Relaxed point defects in InSb3P2O14 (R-3m)

Each is one defect in a periodic cell, named by the atoms that it adds and removes. Nearby atoms may have rearranged, and its site needn't be the most stable one. Unless it was free, the lattice is the bulk crystal's, which may come from another functional.

One interstitial H atom (HIn4O56P8Sb12, charge +1), loosely relaxed in r2SCAN+rVV10:
81
Lattice="-7.134 -4.1188 5.9384 0 8.2376 5.9384 -7.134 4.1188 -5.9384" pbc="T T T"
O -7.408 3.965 -3.958
P -7.205 4.081 -2.458
O -5.926 3.36 -1.978
O -7.131 5.548 -1.973
O -8.452 3.398 -1.861
O -3.513 3.572 -0.593
O -5.062 1.198 -0.452
O -8.589 7.325 -0.459
O -5.668 7.468 -0.484
O -9.159 1.245 -0.389
O -12.061 1.311 -0.441
O -1.98 1.101 -0.291
O -10.635 3.881 -0.33
O -7.188 10.023 -0.343
Sb -5.306 3.101 -0.075
Sb -7.071 6.177 -0.051
Sb -10.629 0.04 0.008
In -7.1 0.028 0.015
Sb -3.598 0.041 0.042
In -14.001 0.212 -0.007
Sb -12.416 3.182 0.037
Sb -8.899 9.16 0.024
Sb -8.862 3.125 0.075
O -5.503 5.027 0.283
O -7.069 2.445 0.435
O -8.462 4.962 0.511
H -8.845 11.324 1.465
O -4.789 2.867 1.847
O -10.703 0.624 1.909
O -3.597 0.654 1.932
O -11.925 2.825 1.934
O -2.272 2.794 1.908
O -6.994 6.777 1.859
O -8.386 8.875 1.924
O -5.871 9.03 1.913
O -7.074 0.002 2.046
O -9.404 2.784 1.961
O -10.661 6.2 2.043
O -3.493 6.23 2.072
P -3.568 2.129 2.435
P -7.076 8.206 2.435
P -10.681 2.067 2.468
P -7.082 -0.004 3.529
P -10.69 6.222 3.526
P -3.52 6.2 3.553
O -10.703 2.019 3.948
O -3.594 2.146 3.917
O -7.09 8.185 3.917
O -8.286 -0.824 4.057
O -5.776 -0.646 4.07
O -7.174 1.449 4.056
O -11.985 5.548 4.054
O -9.458 5.464 4.074
O -4.795 5.488 4.054
O -2.267 5.47 4.103
O -3.465 7.642 4.121
O -10.647 7.682 4.051
O -8.663 3.284 5.544
O -5.715 3.286 5.491
O -7.134 5.836 5.514
Sb -8.886 -1.061 5.938
Sb -12.511 5.228 5.944
Sb -5.359 5.152 5.944
Sb -7.181 2.068 5.952
In -3.644 2.102 5.952
In -10.689 2.213 5.97
Sb -8.915 5.182 5.972
O -8.648 0.836 6.346
O -3.573 4.418 6.339
O -7.061 -1.675 6.397
O -5.667 0.91 6.413
O -10.726 4.552 6.396
O -5.039 7.035 6.375
O -12.175 7.124 6.362
O -9.192 7.064 6.409
O -2.296 6.877 6.664
O -7.169 2.673 7.847
O -5.86 4.832 7.844
O -8.382 4.875 7.865
P -7.13 4.125 8.384
O -7.113 4.111 9.868

One interstitial H atom (HIn4O56P8Sb12, charge -1), loosely relaxed in r2SCAN+rVV10:
81
Lattice="-7.134 -4.1188 5.9384 0 8.2376 5.9384 -7.134 4.1188 -5.9384" pbc="T T T"
O -7.125 4.351 -3.942
P -7.132 4.119 -2.467
O -8.404 3.328 -2.057
O -5.889 3.288 -2.057
O -7.116 5.466 -1.724
O -3.501 3.274 -0.815
O -10.78 3.394 -0.752
O -7.123 9.901 -0.452
O -9.229 1.129 -0.426
O -5.083 1.078 -0.379
O -12.364 1.12 -0.334
O -1.897 1.1 -0.321
O -8.506 7.328 -0.313
O -5.692 7.318 -0.288
Sb -5.287 3.033 -0.171
Sb -8.985 3.072 -0.166
Sb -10.774 -0.007 0.019
Sb -3.501 -0.021 0.039
In -7.198 0.062 -0.008
Sb -8.895 9.188 0.006
Sb -5.356 9.197 0.014
In -7.145 12.156 -0.006
O -9.002 4.99 0.146
O -5.224 4.957 0.116
Sb -7.112 5.983 0.247
O -7.145 2.506 0.284
H -7.103 4.722 1.391
O -9.398 2.779 1.781
O -4.888 2.766 1.784
O -11.897 2.898 1.85
O -2.395 2.924 1.822
O -10.749 0.653 1.892
O -3.499 0.66 1.908
O -8.396 9.038 1.922
O -5.868 9.042 1.922
O -7.092 -0.029 1.972
O -10.768 6.198 2.034
O -3.499 6.219 2.037
O -7.127 6.879 2.096
P -10.663 2.126 2.378
P -3.607 2.137 2.374
P -7.131 8.351 2.488
P -7.125 -0.052 3.452
P -10.741 6.185 3.512
P -3.519 6.193 3.516
O -10.614 2.155 3.857
O -3.638 2.194 3.855
O -8.367 -0.8 3.958
O -5.896 -0.799 3.988
O -7.133 1.412 3.964
O -9.434 5.529 4.03
O -4.819 5.521 4.033
O -7.126 8.509 3.959
O -11.949 5.379 4.056
O -2.302 5.395 4.051
O -10.811 7.635 4.056
O -3.463 7.64 4.069
O -8.558 3.332 5.417
O -5.727 3.326 5.414
O -7.118 5.95 5.546
Sb -7.144 2.051 5.846
Sb -8.91 -1.057 5.868
Sb -5.374 -1.046 5.896
In -3.577 2.141 5.9
In -10.687 2.17 5.906
Sb -8.896 5.181 5.922
Sb -5.345 5.162 5.926
O -8.743 0.905 6.162
O -5.555 0.911 6.198
O -10.673 4.436 6.336
O -3.569 4.382 6.31
O -12.196 6.966 6.391
O -9.307 7.011 6.42
O -2.052 6.958 6.389
O -7.145 -1.396 6.514
O -4.889 6.947 6.482
O -7.161 2.586 7.767
O -8.377 4.8 7.809
O -5.867 4.757 7.809
P -7.133 4.036 8.329
O -7.134 4.003 9.809
